Relaxed point defects in Zr3GeN2 (P63/mmc)

Each is one defect in a periodic cell, named by the atoms that it adds and removes. Nearby atoms may have rearranged, and its site needn't be the most stable one. Unless it was free, the lattice is the bulk crystal's, which may come from another functional.

One interstitial Be atom (BeGe14N28Zr42), relaxed in r2SCAN with the lattice free:
85
Lattice="6.4843 5.6155 0 1.6211 -8.4233 0 0 0 -19.1975" pbc="T T T"
N 1.623 -4.698 -17.891
N 4.848 -4.714 -17.911
N 3.23 -1.855 -17.911
N 6.514 -1.884 -17.911
N 1.622 0.926 -17.899
N 4.856 0.93 -17.891
N 6.492 3.739 -17.891
Zr 6.452 -3.775 -16.611
Zr 3.241 -3.714 -16.611
Zr 4.9 -0.963 -16.611
Zr 6.485 1.862 -16.581
Zr 1.637 -6.582 -16.507
Zr 1.633 -0.923 -16.507
Zr 3.218 1.86 -16.507
Ge 3.163 -5.316 -14.399
Ge 1.589 -2.8 -14.399
Ge 4.864 -2.818 -14.399
Ge 3.551 -0.095 -14.399
Ge 6.517 0.01 -14.399
Be 1.622 0.926 -14.399
Ge 4.866 2.761 -14.399
Ge 6.257 5.382 -14.399
Zr 1.637 -6.582 -12.291
Zr 1.633 -0.923 -12.291
Zr 3.218 1.86 -12.291
Zr 6.452 -3.775 -12.187
Zr 3.241 -3.714 -12.187
Zr 4.9 -0.963 -12.187
Zr 6.485 1.862 -12.217
N 1.623 -4.698 -10.906
N 4.848 -4.714 -10.887
N 3.23 -1.855 -10.887
N 6.514 -1.884 -10.887
N 1.622 0.926 -10.899
N 4.856 0.93 -10.906
N 6.492 3.739 -10.906
Zr 3.24 -5.619 -9.602
Zr 1.622 -2.806 -9.587
Zr 4.864 -2.818 -9.589
Zr 3.25 -0.01 -9.602
Zr 6.496 -0.016 -9.587
Zr 4.854 2.792 -9.587
Zr 6.482 5.6 -9.602
N 1.628 -6.566 -8.292
N 3.24 -3.754 -8.286
N 6.487 -3.756 -8.286
N 1.623 -0.938 -8.292
N 4.865 -0.943 -8.286
N 3.236 1.859 -8.292
N 6.485 1.862 -8.297
Zr 1.617 -4.688 -6.961
Zr 4.866 -4.687 -6.962
Zr 3.245 -1.884 -6.962
Zr 6.482 -1.882 -6.962
Zr 1.622 0.926 -6.967
Zr 4.868 0.93 -6.961
Zr 6.487 3.729 -6.961
Ge 3.227 -5.623 -4.8
Ge 1.63 -2.802 -4.8
Ge 4.864 -2.818 -4.8
Ge 0.007 -0.025 -4.8
Ge 3.253 0.003 -4.8
Ge 6.495 -0.024 -4.8
Ge 4.847 2.797 -4.8
Zr 1.617 -4.688 -2.639
Zr 4.866 -4.687 -2.638
Zr 3.245 -1.884 -2.638
Zr 6.482 -1.882 -2.638
Zr 1.622 0.926 -2.633
Zr 4.868 0.93 -2.639
Zr 6.487 3.729 -2.639
N 1.628 -6.566 -1.308
N 3.24 -3.754 -1.315
N 6.487 -3.756 -1.315
N 1.623 -0.938 -1.308
N 4.865 -0.943 -1.315
N 3.236 1.859 -1.308
N 6.485 1.862 -1.303
Zr 3.24 -5.619 0.002
Zr 1.622 -2.806 -0.013
Zr 4.864 -2.817 -0.011
Zr 3.25 -0.01 0.002
Zr 6.496 -0.016 -0.013
Zr 4.854 2.792 -0.013
Zr 6.482 5.6 0.002
